Relaxed structures from a DFT study of a regular O atom near the interface of amorphous Al2O3 on amorphous InGaZn4O7

They can include metastable forms and reference structures, such as a clean host or a free molecule. Learned potentials proposed many of the starting structures, and made any amorphous part.

A reaction's end (Al52Ga11HIn11O155Zn44, charge +1), relaxed in HSE06:
274
Lattice="11 0 0 0 11 0 0 0 25.5228" pbc="T T T"
Al 3.635 1.341 0.028
Zn 3.564 4.364 0.044
Zn 0.573 1.333 0.187
O 5.512 3.855 0.169
O 8.59 7.761 0.189
Al 10.713 4.57 0.332
Zn 2.256 6.978 0.386
Zn 10.543 7.898 0.431
Zn 5.113 8.64 0.396
Ga 6.658 0.496 0.506
O 7.027 9.729 0.579
In 7.607 5.827 0.685
O 3.221 8.84 0.78
Zn 8.63 2.301 1.409
O 3.012 5.597 1.421
O 6.036 7.201 1.431
O 3.957 1.87 1.684
O 10.444 1.555 1.819
O 6.88 1.364 2.107
O 7.78 3.981 2.062
O 10.888 4.465 2.114
O 0.891 7.596 2.092
In 7.765 8.45 2.121
In 5.73 3.194 2.262
Zn 4.478 6.517 2.372
Zn 1.377 5.688 2.567
O 8.68 6.583 2.56
Zn 2.384 8.902 2.616
Zn 10.711 10.897 2.78
Ga 3.067 0.966 3.039
O 9.552 9.351 2.955
O 1.685 10.688 3.038
Zn 0.344 2.787 3.159
O 4.889 4.874 3.304
Zn 10.507 7.686 3.529
In 8.945 4.818 3.643
O 3.812 7.909 3.614
O 6.973 9.583 3.639
O 4.408 0.012 3.833
O 2.187 2.442 3.801
Zn 6.319 0.639 3.853
O 5.539 2.538 4.36
O 1.97 5.461 4.441
Zn 5.3 8.941 4.436
In 3.455 3.857 4.619
Ga 8.655 10.006 4.6
O 10.217 3.397 4.689
O 10.284 0.162 4.777
Zn 5.767 5.723 4.83
O 0.945 8.391 4.853
O 9.97 6.313 5.022
Zn 2.625 7.308 5.069
Zn 1.053 10.345 5.122
O 7.587 5.014 5.28
O 7.68 0.422 5.356
O 6.36 7.371 5.556
Zn 4.261 0.476 5.717
In 0.396 4.837 5.729
O 8.934 8.633 5.799
Zn 9.416 1.546 5.926
Ga 8.135 6.859 5.901
O 4.641 4.648 6.075
O 2.404 0.224 6.204
In 6.442 3.226 6.177
O 5.083 9.744 6.193
In 10.768 7.957 6.575
O 1.803 3.585 6.676
O 3.252 7.726 6.84
Zn 6.629 10.808 6.904
O 5.369 1.461 7.018
Zn 1.507 1.667 7.009
O 8.18 2.456 7.143
Zn 5.323 8.13 7.219
O 0.562 6.169 7.409
Zn 2.774 9.589 7.437
O 0.762 9.431 7.55
O 10.697 1.476 7.592
O 8.714 6.886 7.728
Zn 4.673 5.128 7.956
O 6.239 4.048 8.187
Zn 2.319 6.803 8.227
O 6.76 9.659 8.449
Zn 9.687 2.862 8.538
Ga 1.956 3.841 8.523
O 5.581 6.764 8.538
Zn 4.224 1.197 8.566
Zn 0.034 10.837 8.626
Zn 6.981 2.37 8.788
Zn 7.29 5.635 8.819
O 2.56 2.142 8.922
Zn 10.223 5.731 8.918
O 3.836 10.312 8.921
O 3.108 5.122 9.114
In 8.32 8.507 9.104
O 8.772 4.471 9.333
O 0.379 4.023 9.41
O 9.483 10.132 9.679
O 5.665 1.434 9.928
O 2.389 7.721 9.868
O 8.547 2.05 10.088
Zn 5.679 10.249 10.073
O 10.436 7.131 10.241
O 1.165 10.986 10.245
O 7.521 7.104 10.402
Zn 5.516 7.3 10.395
In 2.837 9.625 10.675
Ga 8.531 0.364 10.797
In 2.139 1.706 10.984
Ga 1.073 7.269 11.023
Ga 8.405 3.697 11.086
Zn 3.474 5.133 11.17
O 4.744 8.857 11.248
Zn 10.771 9.983 11.331
Ga 5.399 2.489 11.389
O 6.598 3.908 11.378
Zn 0.369 4.397 11.359
O 7.125 10.428 11.374
O 3.707 3.221 11.581
Zn 8.971 6.967 11.702
O 3.47 0.335 11.813
O 9.572 4.953 11.826
O 1.681 5.768 12.027
O 4.923 6.16 11.951
O 1.163 8.819 11.999
O 0.694 2.654 12.146
O 9.754 0.395 12.16
O 9.331 8.651 12.636
Zn 6.451 5.325 12.779
O 8.472 2.689 12.933
Zn 4.698 7.866 12.977
Zn 7.688 9.601 13.015
O 5.617 1.666 13.141
Ga 10.161 1.932 13.073
Al 4.099 0.589 13.411
O 7.973 6.234 13.646
Zn 10.964 8.633 13.622
Zn 9.608 5.246 13.767
Al 1.923 6.104 13.906
O 2.942 7.572 13.857
Zn 4.251 3.323 13.97
Ga 7.091 2.453 14.122
O 6.306 8.325 14.13
O 3.135 1.731 14.239
Zn 1.502 2.753 14.152
O 0.164 6.714 14.169
O 2.704 4.523 14.307
O 4.208 10.04 14.32
O 10.652 3.855 14.414
O 6.14 4.098 14.355
O 0.085 1.343 14.484
O 7.176 10.64 14.619
O 1.154 9.72 14.731
Al 2.776 9.033 14.843
Al 7.551 7.322 14.991
Al 5.759 9.757 15.271
Al 0.308 0.043 15.554
O 7.759 1.9 15.779
O 9.12 7.778 15.853
Al 8.077 0.19 15.992
O 1.718 6.181 15.975
Al 10.918 6.847 15.966
O 9.667 10.429 15.972
Al 10.767 3.799 16.133
Al 5.897 4.782 16.079
H 2.284 6.987 16.084
O 4.57 3.242 16.163
Al 3.006 4.377 16.183
O 4.3 5.695 16.182
O 6.762 6.4 16.241
O 1.5 3.298 16.316
O 3.027 8.51 16.469
O 5.318 0.143 16.582
O 10.108 5.426 16.617
O 6.418 8.898 16.714
O 0.899 0.555 17.046
O 7.401 4.175 17.002
Al 9.714 9.004 17.008
Al 4.839 1.778 17.122
O 0.304 8.227 17.08
O 9.841 2.897 17.259
Al 7.96 2.534 17.53
Al 1.62 1.996 17.559
Al 8.6 5.319 17.604
O 7.731 0.018 17.746
Al 3.671 6.238 17.756
Al 6.466 7.44 17.827
Al 1.922 8.65 17.82
O 3.291 1.526 17.959
O 3.036 4.613 18.02
Al 6.088 10.236 17.999
O 6.169 2.343 18.205
O 5.173 6.445 18.588
O 7.848 6.594 18.574
O 2.514 7.207 18.626
O 9.463 9.428 18.702
O 2.229 10.027 18.84
O 1.092 2.89 18.981
O 8.785 1.895 19.097
Al 10.205 3.046 19.132
O 9.206 4.559 19.143
O 5.956 8.787 19.073
O 5.111 0.123 19.346
Al 8.941 0.138 19.262
Al 3.349 0.321 19.26
Al 2.505 4.095 19.619
Al 5.791 3.062 19.748
O 6.529 4.637 20.135
O 1.155 5.3 20.074
O 0.752 8.399 20.118
Al 10.02 8.493 20.08
O 3.994 3.065 20.153
Al 8.229 5.612 20.195
Al 5.277 5.862 20.247
O 10.684 0.253 20.266
Al 2.038 6.961 20.346
Al 1.192 10.142 20.422
O 9.373 6.98 20.499
Al 5.061 8.606 20.593
O 7.771 10.778 20.572
O 3.609 5.544 20.661
O 2.468 0.401 20.792
Al 6.127 0.308 20.892
O 10.522 3.034 20.969
O 3.337 8.299 20.986
O 5.97 2.036 21.17
O 5.909 7.154 21.251
Al 0.537 4.394 21.431
Al 10.76 1.426 21.676
O 9.543 9.176 21.657
O 5.317 9.95 21.675
Al 4.347 2.588 21.879
O 2.162 3.776 22
O 8.384 5.554 22.054
O 1.85 6.632 22.144
Al 9.05 7.296 22.221
Al 8.433 10.474 22.243
O 0.969 10.059 22.352
O 9.249 1.119 22.527
Al 3.286 5.315 22.521
Al 2.372 0.3 22.58
O 3.996 1.112 22.77
O 4.737 4.064 22.824
Al 3.001 8.046 22.762
O 1.095 1.605 22.918
O 6.858 0.298 23
O 10.781 4.828 22.976
O 7.661 7.931 23.047
Al 6 7.215 23.138
O 4.234 6.8 23.171
O 10.464 7.493 23.29
O 7.566 3.372 23.412
Al 8.959 4.582 23.367
Al 10.646 9.303 23.382
Al 5.088 10.535 23.4
Al 7.912 1.65 23.548
O 3.274 9.827 23.485
Al 1.657 3.249 23.747
Al 0.839 6.349 23.667
O 8.998 9.945 23.904
Al 6.056 4.207 24.027
O 2.284 5.062 24.075
O 5.767 8.854 24.109
O 6.559 5.864 24.245
O 1.964 7.85 24.229
Al 7.736 8.894 24.576
O 3.035 2.717 24.726
Al 2.144 9.563 25.006
O 5.062 0.396 25.087
O 0.409 3.152 25.078
O 9.093 4.73 25.142
O 0.327 9.529 25.085
O 8.027 1.466 25.27
O 0.369 6.14 25.429
O 2.192 0.314 25.492
